Relaxed structures from a DFT study of interstitial H near the interface of amorphous Al2O3 on amorphous In3GaZn2O8

They can include metastable forms and reference structures, such as a clean host or a free molecule. Learned potentials proposed many of the starting structures, and made any amorphous part.

A periodic cell (Al52Ga10HIn30O158Zn20, charge -1), relaxed in r2SCAN:
271
Lattice="11 0 0 0 11 0 0 0 26.1985" pbc="T T T"
O 7.613 9.502 0.225
O 0.366 10.114 0.165
O 9.833 4.834 0.334
In 8.202 3.572 0.374
In 2.599 3.723 0.579
O 5.534 7.211 0.571
Zn 3.603 0.341 0.77
Zn 7.324 0.307 1.014
Ga 5.744 5.312 1.015
O 5.984 3.192 1.083
In 3.476 7.47 1.121
O 1.333 7.792 1.14
In 9.457 9.058 1.056
O 3.879 5.232 1.393
In 0.229 5.999 1.378
Zn 10.978 2.489 1.623
O 9.085 2.259 1.7
O 3.281 9.68 1.726
O 3.29 2.045 1.882
Zn 1.345 9.772 1.946
O 1.061 4.017 2.214
O 9.547 7.324 2.257
O 5.922 0.121 2.384
O 0.838 0.818 2.543
O 8.845 10.536 2.47
In 5.352 2.11 2.741
O 6.62 5.636 2.656
Zn 8.473 5.843 2.984
O 3.991 7.248 3.185
Zn 4.081 5.136 3.388
Ga 10.298 0.101 3.479
Ga 2.335 1.564 3.454
Zn 8.838 2.714 3.554
O 0.637 6.517 3.586
O 0.189 9.43 3.58
In 4.264 9.479 3.584
O 7.146 1.957 3.955
O 9.479 4.481 3.964
O 4.742 3.513 4.133
Ga 10.244 7.712 4.06
O 3.562 0.404 4.246
O 6.134 8.927 4.211
In 7.218 10.712 4.186
In 0.675 4.439 4.292
Zn 2.363 7.12 4.338
In 6.298 6.878 4.549
O 10.02 1.492 4.595
O 2.669 5.273 4.814
O 8.543 7.09 4.817
O 1.755 2.591 4.873
O 2.915 8.757 5.215
Zn 1.13 9.496 5.369
O 8.823 10.157 5.537
In 6.263 2.899 5.616
O 6.844 5.026 5.656
O 10.816 8.081 5.862
O 6.301 0.498 6.003
Zn 4.27 0.527 6.055
In 8.96 4.929 6.066
In 3.069 3.949 6.285
O 0.118 4.852 6.282
O 5.077 6.915 6.271
In 9.139 1.033 6.477
Zn 1.144 1.599 6.505
O 4.462 2.412 6.598
O 8.096 2.953 6.729
In 8.846 8.4 6.801
O 1.091 10.664 6.858
Zn 0.362 6.575 7.065
In 3.848 8.277 7.147
Zn 5.846 5.493 7.318
O 10.575 2.044 7.481
O 9.313 6.421 7.602
O 4.251 10.328 7.635
O 2.087 2.812 7.767
O 1.747 7.766 7.88
O 7.128 8.732 7.951
In 6.401 10.757 8.015
O 4.141 4.717 8.094
Ga 0.891 9.476 8.229
O 8.336 0.563 8.39
In 3.98 2.529 8.706
In 7.763 2.771 8.847
O 10.137 9.139 8.804
O 5.922 1.703 8.927
O 6.806 4.824 8.91
In 0.341 3.017 9.105
Zn 8.615 5.607 9.234
O 4.335 8.03 9.261
O 9.419 3.864 9.729
Zn 2.264 7.492 9.83
In 6.54 8.136 9.885
O 1.779 9.665 9.85
In 3.916 10.122 9.884
O 3.209 1.103 10.043
In 4.805 5.208 10.059
In 9.209 0.046 10.202
O 6.05 10.182 10.235
O 10.785 1.357 10.408
O 1.777 3.72 10.426
O 8.495 7.18 10.428
Ga 10.148 8.04 10.354
Zn 1.424 0.429 10.674
O 4.609 3.252 10.733
O 0.525 6.896 10.657
Zn 5.942 1.695 10.94
O 7.926 1.685 10.906
O 3.186 6.293 11.087
O 6.009 6.478 11.188
Ga 2.966 2.708 11.549
O 9.867 9.49 11.56
In 9.244 2.953 11.856
In 1.41 5.29 11.871
O 3.717 9.511 12.016
Zn 7.856 6.375 12.162
O 2.067 1.25 12.339
In 4.474 7.463 12.311
O 10.787 4.058 12.519
O 5.287 1.199 12.687
O 7.962 4.527 12.694
O 6.239 8.551 12.723
Zn 5.552 10.326 12.672
O 2.858 4.028 12.854
O 10.004 1.405 13.338
Ga 9.929 8.912 13.32
Ga 0.824 1.413 13.63
O 8.699 7.521 13.555
In 2.46 9.466 13.661
O 0.632 8.357 13.791
O 3.393 7.531 14.034
O 0.961 5.628 14.12
Ga 5.875 1.938 14.231
Al 10.979 4.206 14.243
O 5.593 3.803 14.275
Al 7.369 4.158 14.293
Zn 3.77 4.423 14.389
O 7.669 2.395 14.526
In 7.144 8.553 14.589
O 1.309 10.931 14.616
O 6.366 10.505 14.681
O 0.958 2.847 14.77
O 9.399 9.895 14.837
Al 0.772 7.075 15.007
In 9.148 1.062 15.233
O 9.576 4.416 15.327
O 7.284 5.604 15.411
O 3.077 9.382 15.763
O 4.04 5.756 15.91
O 10.221 7.237 15.908
Al 3.643 7.629 15.861
O 5.628 7.663 15.947
O 5.239 1.539 15.977
Al 8.961 5.975 16.02
Al 6.16 0.048 16.324
O 3.015 3.517 16.304
O 1.936 6.901 16.295
Al 9.77 8.945 16.322
Al 1.822 10.515 16.295
Al 5.751 5.843 16.413
Al 1.244 2.629 16.525
O 8.085 8.425 16.643
O 10.415 2.038 16.732
Al 2.394 5.194 16.726
O 7.85 0.368 16.817
O 2.067 1.132 16.916
Al 4.541 2.858 16.965
O 0.279 9.719 16.972
O 0.694 4.32 17.064
Al 9.772 3.635 17.254
O 5.708 4.182 17.258
O 5.501 9.826 17.412
Al 6.532 8.255 17.499
O 8.88 5.222 17.642
O 8.033 2.906 17.771
O 3.878 7.727 17.914
O 6.6 6.411 17.985
Al 7.25 4.462 18.118
Al 7.923 1.259 18.336
O 2.591 10.256 18.256
Al 4.08 9.393 18.352
O 4.196 2.038 18.464
O 2.555 5.293 18.501
Al 2.534 1.149 18.736
Al 0.836 9.64 18.702
O 1.45 2.608 18.848
Al 1.05 4.388 19.039
Al 2.699 6.961 18.981
O 10.193 3.522 19.116
O 6.47 0.631 19.152
O 1.334 8.02 19.182
O 6.828 8.557 19.253
O 10.168 9.106 19.341
O 9.315 0.915 19.378
O 0.013 5.789 19.403
Al 10.868 1.897 19.509
O 0.782 0.254 19.553
Al 7.205 6.832 19.714
O 7.47 4.762 19.874
Al 9.405 5.06 19.872
Al 10.687 7.446 19.936
Al 5.071 1.571 19.954
O 8.921 6.841 20.107
O 4.51 9.368 20.153
Al 6.366 10.009 20.273
Al 9.46 10.391 20.28
O 3.332 0.935 20.42
O 3.345 6.801 20.633
O 5.88 6.409 20.851
O 5.905 2.839 20.953
O 1.674 4.418 21.032
O 7.947 10.234 21.07
O 0.391 1.958 21.27
Al 6.119 4.646 21.295
Al 4.797 7.785 21.324
O 5.54 0.366 21.357
Al 0.94 0.262 21.452
O 2.067 9.887 21.515
Al 3.788 10.541 21.472
O 9.774 4.614 21.575
O 0.373 7.298 21.622
Al 2.94 5.46 21.667
O 10.417 10.433 21.736
O 6.147 8.788 21.979
Al 1.257 3.124 22.195
O 4.354 4.55 22.171
Al 6.494 1.641 22.278
Al 1.713 8.31 22.389
Al 0.034 5.657 22.489
O 8.153 2.218 22.593
O 3.566 8.286 22.61
Al 7.532 9.589 22.661
O 7.151 4.84 22.805
Al 8.745 3.982 22.877
O 2.72 2.469 23.024
O 1.961 6.163 23.071
O 3.942 10.938 23.285
O 1 0.474 23.405
O 0.488 4.065 23.423
O 8.993 8.959 23.441
Al 10.45 10.085 23.449
O 6.978 0.081 23.537
Al 4.166 3.381 23.493
O 5.594 2.359 23.657
O 9.808 5.971 23.717
O 0.755 8.87 23.83
Al 2.626 0.902 23.891
H 2.051 5.866 24.004
O 4.993 6.445 23.985
Al 6.564 5.811 24.203
Al 4.151 7.919 24.227
Al 8.538 1.568 24.253
Al 9.233 7.439 24.382
Al 5.384 10.812 24.35
O 9.224 3.316 24.494
O 9.821 0.38 24.572
O 7.527 7.202 24.788
O 5.366 9.112 24.804
Al 10.868 4.084 25.152
O 4.069 3.416 25.26
O 2.794 8.026 25.32
Al 0.489 0.72 25.399
O 2.302 0.726 25.567
Al 5.653 2.476 25.595
O 6.666 4.755 25.608
Al 1.017 8.464 25.612
O 7.437 1.756 25.653
O 10.28 7.812 25.735
O 5.088 0.763 25.786
O 1.305 5.076 25.803
Al 6.545 8.275 25.837
O 0.374 2.439 25.882

A periodic cell (Al52Ga10HIn30O158Zn20, charge -1), relaxed in r2SCAN:
271
Lattice="11 0 0 0 11 0 0 0 26.1985" pbc="T T T"
O 0.245 10.142 0.149
O 7.436 9.609 0.296
In 8.247 3.405 0.434
H 3.068 5.906 0.499
In 2.767 4.048 0.718
O 5.505 7.343 0.748
Zn 3.549 0.405 0.771
Zn 6.749 0.344 1.002
O 9.266 5.11 1.031
In 3.341 7.612 1.048
O 6.314 2.452 1.095
O 1.174 7.861 1.109
In 9.311 9.153 1.075
Ga 5.857 5.579 1.22
In 0.107 6.054 1.364
Zn 0.174 2.513 1.537
O 9.315 2.228 1.749
O 3.217 9.712 1.738
O 4.522 4.482 1.861
Zn 1.267 9.8 1.913
O 3.299 1.993 1.989
O 1.159 4.057 2.244
O 9.461 7.544 2.409
O 0.837 0.825 2.522
O 8.789 10.536 2.611
O 5.654 0.128 2.67
In 5.276 2.366 2.825
Zn 8.615 5.723 2.757
O 6.711 5.782 2.863
O 3.866 7.222 3.078
Ga 10.298 0.156 3.452
Ga 2.311 1.49 3.494
Zn 8.871 2.72 3.545
Zn 4.179 5.264 3.603
O 0.57 6.533 3.592
O 0.24 9.507 3.646
In 4.298 9.476 3.554
O 7.139 2.025 3.961
O 9.512 4.476 4.046
Ga 10.243 7.806 4.123
In 7.216 10.719 4.194
In 0.695 4.453 4.306
Zn 2.293 7.136 4.271
O 6.14 8.905 4.284
O 3.25 0.199 4.436
O 4.745 3.581 4.463
O 10.044 1.495 4.636
In 6.55 6.916 4.684
O 1.776 2.594 4.882
O 2.652 5.327 4.904
O 8.647 7.145 5.063
O 3.006 8.641 5.247
Zn 1.308 9.576 5.323
O 8.794 10.148 5.634
In 6.34 2.813 5.732
O 6.952 4.978 5.749
O 10.938 8.15 5.916
O 6.304 0.483 6.01
Zn 4.255 0.44 6.07
In 9.032 4.963 6.098
In 3.198 3.851 6.189
O 0.157 4.834 6.32
O 5.208 6.873 6.312
In 9.205 1.004 6.505
Zn 1.21 1.596 6.524
O 4.495 2.277 6.686
O 8.174 2.903 6.8
In 8.952 8.409 6.892
O 1.253 10.659 6.883
Zn 0.45 6.573 7.031
In 3.921 8.194 7.141
Zn 5.923 5.427 7.354
O 10.654 1.931 7.557
O 4.323 10.236 7.643
O 9.432 6.422 7.692
O 2.128 2.859 7.752
O 1.834 7.727 7.899
O 7.208 8.714 8.026
In 6.449 10.729 8.009
O 4.225 4.679 8.098
Ga 0.975 9.44 8.195
O 8.377 0.516 8.412
In 3.999 2.524 8.73
O 10.219 9.135 8.799
O 5.97 1.689 8.933
In 7.81 2.74 8.89
O 6.875 4.789 8.969
In 0.408 3.008 9.111
Zn 8.682 5.578 9.264
O 4.405 7.983 9.278
O 9.48 3.829 9.735
Zn 2.304 7.467 9.837
O 1.826 9.628 9.844
In 6.586 8.148 9.946
In 3.961 10.079 9.86
O 3.265 1.054 10.021
In 4.857 5.178 10.07
In 9.297 0.05 10.188
O 6.077 10.196 10.216
Ga 10.188 8.025 10.34
O 10.867 1.339 10.422
O 1.845 3.711 10.425
O 8.533 7.176 10.432
Zn 1.502 0.408 10.668
O 4.647 3.226 10.743
O 0.557 6.883 10.655
Zn 5.973 1.593 10.922
O 7.974 1.642 10.901
O 3.223 6.268 11.079
O 6.042 6.465 11.189
O 9.869 9.488 11.523
Ga 3.019 2.713 11.58
In 9.266 2.924 11.864
In 1.443 5.278 11.876
O 3.734 9.514 12
Zn 7.896 6.345 12.151
O 2.112 1.258 12.335
In 4.498 7.462 12.296
O 10.838 4.013 12.476
O 7.984 4.5 12.631
O 5.295 1.221 12.682
O 6.256 8.572 12.662
Zn 5.514 10.338 12.76
O 2.893 4.034 12.87
O 10.015 1.371 13.298
Ga 9.915 8.937 13.298
O 8.699 7.536 13.508
Ga 0.835 1.425 13.603
In 2.447 9.457 13.623
O 0.617 8.354 13.722
O 3.389 7.525 13.99
O 0.93 5.636 14.072
Ga 5.888 2.024 14.198
O 5.675 3.873 14.242
Al 10.957 4.208 14.208
Al 7.513 4.185 14.298
Zn 3.838 4.452 14.378
O 7.697 2.388 14.475
In 7.131 8.518 14.565
O 1.287 10.919 14.561
O 6.341 10.464 14.657
O 0.916 2.846 14.754
O 9.379 9.896 14.813
Al 0.739 7.088 14.956
O 9.447 4.461 15.123
In 9.15 1.058 15.21
O 7.266 5.679 15.355
O 3.068 9.393 15.699
Al 3.628 7.638 15.83
O 5.231 1.567 15.924
O 4.024 5.767 15.876
O 10.199 7.25 15.865
O 5.605 7.673 15.907
Al 8.94 5.989 15.975
O 1.912 6.916 16.226
Al 1.811 10.52 16.248
Al 6.137 0.064 16.281
O 2.988 3.529 16.269
Al 9.745 8.953 16.313
Al 5.739 5.843 16.371
Al 1.21 2.641 16.526
O 8.06 8.428 16.613
O 10.37 2.056 16.702
Al 2.342 5.2 16.656
O 7.826 0.383 16.779
O 2.053 1.138 16.849
Al 4.511 2.866 16.941
O 0.267 9.73 16.91
O 0.616 4.345 16.98
O 5.699 4.179 17.212
Al 9.748 3.618 17.32
O 5.475 9.844 17.363
Al 6.499 8.263 17.464
O 8.858 5.203 17.565
O 8.01 2.915 17.772
O 3.837 7.756 17.831
O 6.566 6.407 17.949
Al 7.221 4.472 18.114
O 2.559 10.266 18.19
Al 7.887 1.264 18.31
Al 4.053 9.414 18.299
O 4.157 2.047 18.438
O 2.512 5.316 18.408
Al 2.496 1.147 18.692
O 1.393 2.608 18.724
Al 0.805 9.653 18.651
Al 2.659 6.98 18.897
O 6.424 0.663 19.107
O 10.174 3.534 19.133
Al 1.07 4.404 19.057
O 1.286 8.029 19.122
O 6.754 8.556 19.215
O 10.11 9.137 19.224
O 9.292 0.93 19.335
O 0.01 5.798 19.413
O 0.761 0.252 19.516
Al 10.849 1.893 19.493
Al 7.154 6.827 19.681
O 7.453 4.78 19.867
Al 9.389 5.084 19.883
Al 10.615 7.481 19.867
Al 5.027 1.611 19.95
O 8.875 6.859 19.976
O 4.458 9.407 20.087
Al 6.312 10.039 20.224
Al 9.431 10.396 20.216
O 3.262 0.953 20.394
O 3.377 6.805 20.494
O 1.818 4.337 20.855
O 5.876 6.424 20.871
O 5.839 2.893 20.966
O 7.913 10.238 20.996
O 0.415 1.959 21.224
Al 4.751 7.807 21.237
O 5.497 0.412 21.304
Al 6.054 4.683 21.373
Al 3.737 10.545 21.427
Al 0.928 0.239 21.453
O 2.036 9.836 21.499
O 9.768 4.714 21.576
Al 2.883 5.545 21.619
O 0.08 7.492 21.582
O 10.369 10.452 21.683
O 6.081 8.828 21.885
Al 1.347 3.138 22.067
O 4.304 4.656 22.239
Al 6.463 1.687 22.295
Al 1.635 8.201 22.361
Al 0.028 5.817 22.481
O 8.13 2.362 22.569
O 3.575 8.217 22.566
Al 7.453 9.607 22.578
O 1.802 6.351 22.761
Al 8.755 4.225 22.942
O 7.067 4.9 22.937
O 2.734 2.509 23.035
O 3.918 10.927 23.232
O 1.033 0.5 23.349
O 0.589 4.117 23.275
O 6.886 0.076 23.432
O 8.847 8.906 23.405
Al 10.31 9.984 23.354
O 5.518 2.402 23.65
Al 4.118 3.476 23.568
O 9.69 5.953 23.691
O 0.627 8.86 23.801
Al 2.644 0.924 23.861
Al 8.669 1.683 24.124
Al 4.031 7.859 24.214
O 4.864 6.354 24.293
Al 5.344 10.731 24.273
O 9.804 0.357 24.416
Al 6.45 5.74 24.421
Al 9.108 7.414 24.394
O 9.339 3.435 24.499
O 5.311 9.041 24.745
Al 0.063 3.844 24.919
O 7.441 7.157 24.913
Al 0.483 0.62 25.266
O 2.683 8.218 25.273
O 7.488 1.861 25.363
O 4.069 3.36 25.362
O 2.3 0.633 25.524
Al 5.708 2.393 25.548
Al 0.884 8.506 25.579
O 10.124 7.852 25.745
O 5.136 0.644 25.765
O 0.329 2.307 25.772
O 6.595 4.706 25.88
O 0.952 4.944 25.934
Al 6.462 8.313 25.862

A periodic cell (Al52Ga10HIn30O158Zn20, charge -1), relaxed in r2SCAN:
271
Lattice="11 0 0 0 11 0 0 0 26.1985" pbc="T T T"
O 7.553 9.471 0.213
O 0.413 10.161 0.153
O 9.884 4.857 0.298
In 8.235 3.574 0.362
In 2.613 3.653 0.583
O 5.55 7.168 0.58
Zn 6.986 0.231 0.835
Zn 3.599 0.339 0.767
Ga 5.737 5.275 1.014
O 5.961 3.176 1.079
In 3.488 7.467 1.112
O 1.335 7.779 1.135
In 9.406 9.134 1.077
O 3.862 5.21 1.368
In 0.131 6.088 1.443
Zn 0.003 2.557 1.574
O 9.135 2.338 1.716
O 3.272 9.676 1.714
O 3.292 2.029 1.901
Zn 1.336 9.782 1.939
O 1.08 4.12 2.13
O 9.495 7.374 2.288
O 5.839 0.111 2.405
O 0.822 0.867 2.517
O 8.83 10.548 2.518
O 6.601 5.604 2.665
In 5.352 2.127 2.757
Zn 8.44 5.865 3.031
O 3.979 7.247 3.174
Zn 4.076 5.144 3.374
Ga 10.307 0.137 3.461
Ga 2.319 1.554 3.464
Zn 8.835 2.721 3.566
O 0.602 6.553 3.606
O 0.202 9.463 3.586
In 4.26 9.487 3.579
O 7.142 1.953 3.948
O 9.486 4.495 3.961
O 4.731 3.525 4.144
Ga 10.215 7.759 4.091
O 6.13 8.922 4.196
In 7.227 10.706 4.172
O 3.498 0.376 4.274
In 0.673 4.459 4.271
Zn 2.353 7.131 4.332
O 10.019 1.498 4.609
In 6.282 6.88 4.564
O 2.657 5.282 4.796
O 8.531 7.095 4.838
O 1.735 2.616 4.852
O 2.92 8.749 5.222
Zn 1.147 9.517 5.371
In 6.259 2.888 5.623
O 8.796 10.149 5.568
O 6.846 5.021 5.659
O 10.81 8.113 5.88
O 6.276 0.492 5.986
Zn 4.25 0.524 6.061
In 8.964 4.925 6.075
In 3.068 3.963 6.275
O 0.122 4.866 6.27
O 5.068 6.906 6.283
In 9.143 1.024 6.484
Zn 1.129 1.62 6.496
O 4.447 2.412 6.59
O 8.091 2.944 6.728
In 8.841 8.406 6.838
O 1.086 10.682 6.864
Zn 0.361 6.586 7.057
In 3.845 8.273 7.158
Zn 5.849 5.484 7.322
O 10.565 2.061 7.482
O 9.316 6.42 7.609
O 4.24 10.324 7.638
O 2.079 2.826 7.755
O 1.745 7.771 7.881
O 7.114 8.726 7.975
In 6.391 10.755 8.002
O 4.139 4.718 8.093
Ga 0.889 9.481 8.226
O 8.329 0.552 8.387
In 3.969 2.533 8.701
In 7.758 2.765 8.848
O 10.134 9.137 8.802
O 5.915 1.706 8.906
O 6.805 4.815 8.912
In 0.342 3.019 9.11
Zn 8.611 5.603 9.237
O 4.33 8.038 9.278
O 9.415 3.859 9.725
Zn 2.26 7.489 9.831
In 6.537 8.158 9.924
O 1.77 9.664 9.852
In 3.909 10.124 9.888
O 3.201 1.103 10.036
In 4.808 5.196 10.063
In 9.205 0.041 10.195
O 6.041 10.212 10.22
O 10.78 1.352 10.399
O 1.791 3.716 10.419
O 8.491 7.18 10.424
Ga 10.146 8.034 10.353
Zn 1.419 0.429 10.677
O 4.612 3.239 10.728
O 0.521 6.889 10.652
Zn 5.934 1.647 10.924
O 7.92 1.671 10.893
O 3.183 6.285 11.081
O 6.008 6.47 11.187
O 9.857 9.489 11.549
Ga 2.972 2.702 11.552
In 9.239 2.934 11.848
In 1.411 5.279 11.87
O 3.707 9.517 12.019
Zn 7.859 6.35 12.149
O 2.06 1.252 12.337
In 4.468 7.465 12.3
O 10.806 4.014 12.494
O 5.275 1.214 12.691
O 7.973 4.508 12.677
O 6.234 8.564 12.684
Zn 5.518 10.336 12.732
O 2.866 4.023 12.857
O 9.991 1.388 13.327
Ga 9.909 8.915 13.312
O 8.685 7.518 13.531
Ga 0.811 1.411 13.625
In 2.436 9.452 13.649
O 0.611 8.345 13.768
O 3.383 7.515 14.018
O 0.927 5.618 14.095
Ga 5.863 1.988 14.219
Al 10.954 4.19 14.222
O 5.632 3.842 14.27
Al 7.446 4.16 14.311
Zn 3.801 4.446 14.369
O 7.666 2.379 14.519
In 7.121 8.517 14.572
O 1.283 10.918 14.599
O 6.34 10.465 14.672
O 0.927 2.838 14.774
O 9.383 9.887 14.83
Al 0.746 7.064 14.986
In 9.137 1.05 15.231
O 9.499 4.415 15.235
O 7.271 5.628 15.399
O 3.055 9.371 15.738
O 4.024 5.742 15.899
O 10.201 7.226 15.894
Al 3.625 7.619 15.85
O 5.608 7.652 15.932
O 5.223 1.541 15.957
Al 8.946 5.963 16.009
Al 6.137 0.043 16.301
O 2.988 3.502 16.308
O 1.915 6.886 16.265
Al 9.748 8.934 16.315
Al 1.8 10.5 16.279
Al 5.737 5.825 16.399
Al 1.222 2.617 16.535
O 8.065 8.413 16.628
O 10.388 2.028 16.733
Al 2.362 5.178 16.703
O 7.824 0.359 16.809
O 2.046 1.112 16.901
Al 4.514 2.842 16.969
O 0.26 9.704 16.956
O 0.645 4.311 17.051
Al 9.76 3.609 17.303
O 5.694 4.162 17.251
O 5.481 9.823 17.393
Al 6.511 8.25 17.48
O 8.865 5.191 17.614
O 8.02 2.885 17.782
O 3.853 7.728 17.874
O 6.58 6.395 17.972
Al 7.236 4.441 18.117
O 2.57 10.235 18.241
Al 7.9 1.235 18.338
Al 4.067 9.386 18.339
O 4.169 2.005 18.464
O 2.533 5.291 18.466
Al 2.506 1.117 18.728
Al 0.813 9.621 18.688
O 1.42 2.586 18.81
Al 2.681 6.958 18.947
Al 1.062 4.38 19.069
O 6.449 0.613 19.162
O 10.173 3.51 19.154
O 1.302 7.999 19.161
O 6.804 8.548 19.234
O 10.137 9.11 19.314
O 9.301 0.907 19.375
O 0.006 5.774 19.428
O 0.767 0.231 19.548
Al 10.856 1.878 19.515
Al 7.181 6.823 19.687
O 7.457 4.727 19.874
Al 9.399 5.057 19.904
Al 10.641 7.447 19.918
Al 5.032 1.534 19.962
O 8.888 6.826 20.046
O 4.504 9.354 20.133
Al 6.356 9.992 20.274
Al 9.458 10.387 20.282
O 3.299 0.879 20.424
O 3.378 6.804 20.564
O 5.887 6.397 20.845
O 1.741 4.366 20.945
O 5.86 2.818 20.956
O 7.941 10.228 21.064
O 0.405 1.938 21.267
Al 6.082 4.635 21.278
Al 4.801 7.777 21.284
Al 0.946 0.228 21.447
O 5.513 0.336 21.366
O 2.031 9.824 21.536
Al 3.75 10.463 21.488
O 9.76 4.677 21.629
Al 2.905 5.511 21.65
O 0.171 7.396 21.621
O 10.396 10.457 21.749
O 6.165 8.77 21.952
Al 1.298 3.127 22.14
O 4.337 4.582 22.161
Al 6.453 1.616 22.267
Al 1.682 8.167 22.4
Al 0.106 5.734 22.522
O 8.131 2.162 22.554
O 3.613 8.308 22.576
Al 7.543 9.569 22.65
Al 8.701 3.892 22.794
O 7.143 4.804 22.784
O 1.907 6.31 22.881
O 2.745 2.454 22.981
O 3.936 10.921 23.302
O 1.009 0.46 23.432
O 0.561 4.074 23.372
O 6.975 0.058 23.546
Al 4.155 3.402 23.467
O 8.992 8.942 23.461
Al 10.461 10.07 23.453
O 5.585 2.366 23.653
O 0.739 8.843 23.848
Al 2.636 0.916 23.877
O 10.013 5.962 23.902
O 5.009 6.415 24.03
Al 8.521 1.534 24.231
Al 6.576 5.766 24.191
Al 4.127 7.874 24.195
Al 5.377 10.764 24.339
O 9.21 3.317 24.429
Al 9.281 7.434 24.418
O 9.825 0.386 24.574
O 7.565 7.14 24.781
O 5.356 9.066 24.792
Al 10.79 4.177 25.014
H 1.802 5.586 24.98
O 4.052 3.409 25.245
O 2.791 8.006 25.321
Al 0.509 0.773 25.368
O 2.337 0.821 25.569
O 7.441 1.776 25.635
Al 5.667 2.506 25.566
O 6.663 4.691 25.589
Al 1.014 8.496 25.619
O 1.349 5.118 25.704
O 5.155 0.728 25.806
O 0.406 2.53 25.826
O 10.253 7.876 25.807
Al 6.538 8.205 25.799
